Relaxed structures from a DFT study of the fcc Cu(111) / D022 Al3Ti(112) junction

They can include metastable forms and reference structures, such as a clean host or a free molecule. Learned potentials proposed many of the starting structures, and made any amorphous part.

One of the parted halves (45 Al and 15 Ti atoms), relaxed in r2SCAN with the first 24 atoms held:
60
Lattice="7.4971 0 0 -4.1147 11.0188 0 0 0 33" pbc="T T F"
Ti 6.448 0.469 23.783
Al 1.735 1.387 23.784
Al 4.512 2.305 23.783
Al -0.207 3.224 23.782
Ti 2.577 4.142 23.783
Al 5.361 5.06 23.784
Al 0.642 5.978 23.783
Al 3.419 6.897 23.782
Ti -1.294 7.815 23.783
Al 1.491 8.733 23.784
Al -3.229 9.651 23.783
Al -0.451 10.57 23.782
Al 4.709 0.582 26.065
Al -0.01 1.5 26.064
Al 2.767 2.419 26.063
Ti 5.551 3.337 26.064
Al 0.839 4.255 26.065
Al 3.616 5.173 26.064
Al -1.103 6.092 26.063
Ti 1.681 7.01 26.064
Al 4.465 7.928 26.065
Al -0.254 8.846 26.064
Al 2.523 9.765 26.063
Ti -2.19 10.683 26.064
Al 6.835 0.945 16.838
Al 2.966 4.619 16.836
Al -0.904 8.294 16.836
Al 4.118 0.137 16.941
Al 2.254 1.931 16.941
Al 0.249 3.81 16.942
Al -1.617 5.605 16.938
Al 3.875 7.485 16.942
Al 2.008 9.276 16.938
Ti 5.032 2.914 17.025
Ti 1.162 6.587 17.025
Ti -2.709 10.26 17.025
Al 5.208 1.174 19.207
Ti 0.487 2.072 19.173
Al 3.289 3.001 19.213
Al 1.338 4.847 19.206
Ti 4.114 5.745 19.173
Al -0.582 6.674 19.212
Al -2.533 8.52 19.207
Ti 0.243 9.418 19.174
Al 3.044 10.346 19.213
Al 2.452 0.266 19.252
Al -1.419 3.94 19.251
Al 2.208 7.612 19.252
Al 0.691 0.355 21.5
Ti 3.478 1.279 21.509
Al 6.253 2.196 21.5
Al 1.541 3.114 21.485
Al 4.318 4.028 21.5
Ti -0.392 4.952 21.509
Al 2.383 5.869 21.5
Al -2.33 6.786 21.485
Al 0.447 7.701 21.5
Ti 3.234 8.625 21.509
Al -1.488 9.542 21.5
Al 1.297 10.459 21.485

One of the parted halves (45 Al and 15 Ti atoms, net moment 0.1 μB), relaxed in r2SCAN with the first 24 atoms held:
60
Lattice="7.4971 0 0 -4.1147 11.0188 0 0 0 33" pbc="T T F"
Ti 6.448 0.469 23.783
Al 1.735 1.387 23.784
Al 4.512 2.305 23.783
Al -0.207 3.224 23.782
Ti 2.577 4.142 23.783
Al 5.361 5.06 23.784
Al 0.642 5.978 23.783
Al 3.419 6.897 23.782
Ti -1.294 7.815 23.783
Al 1.491 8.733 23.784
Al -3.229 9.651 23.783
Al -0.451 10.57 23.782
Al 4.709 0.582 26.065
Al -0.01 1.5 26.064
Al 2.767 2.419 26.063
Ti 5.551 3.337 26.064
Al 0.839 4.255 26.065
Al 3.616 5.173 26.064
Al -1.103 6.092 26.063
Ti 1.681 7.01 26.064
Al 4.465 7.928 26.065
Al -0.254 8.846 26.064
Al 2.523 9.765 26.063
Ti -2.19 10.683 26.064
Al 4.126 0.135 16.945
Al 6.806 0.912 16.879
Al 2.262 1.928 16.944
Al 0.257 3.807 16.945
Al 2.938 4.589 16.88
Al -1.609 5.599 16.943
Al 3.882 7.478 16.946
Al -0.935 8.257 16.875
Al 2.018 9.272 16.942
Ti 5.032 2.911 17.015
Ti 1.161 6.584 17.015
Ti -2.708 10.256 17.015
Al 5.21 1.173 19.217
Ti 0.491 2.07 19.172
Al 3.293 2.998 19.222
Al 1.338 4.846 19.216
Ti 4.117 5.743 19.173
Al -0.578 6.671 19.221
Al -2.532 8.519 19.216
Ti 0.246 9.415 19.172
Al 3.048 10.343 19.222
Al 2.452 0.26 19.254
Al -1.419 3.932 19.254
Al 2.207 7.606 19.253
Al 0.694 0.355 21.501
Ti 3.479 1.278 21.51
Al 6.256 2.195 21.502
Al 1.539 3.111 21.489
Al 4.32 4.028 21.502
Ti -0.392 4.951 21.509
Al 2.385 5.868 21.502
Al -2.331 6.784 21.489
Al 0.449 7.7 21.501
Ti 3.234 8.624 21.509
Al -1.486 9.541 21.502
Al 1.295 10.456 21.489
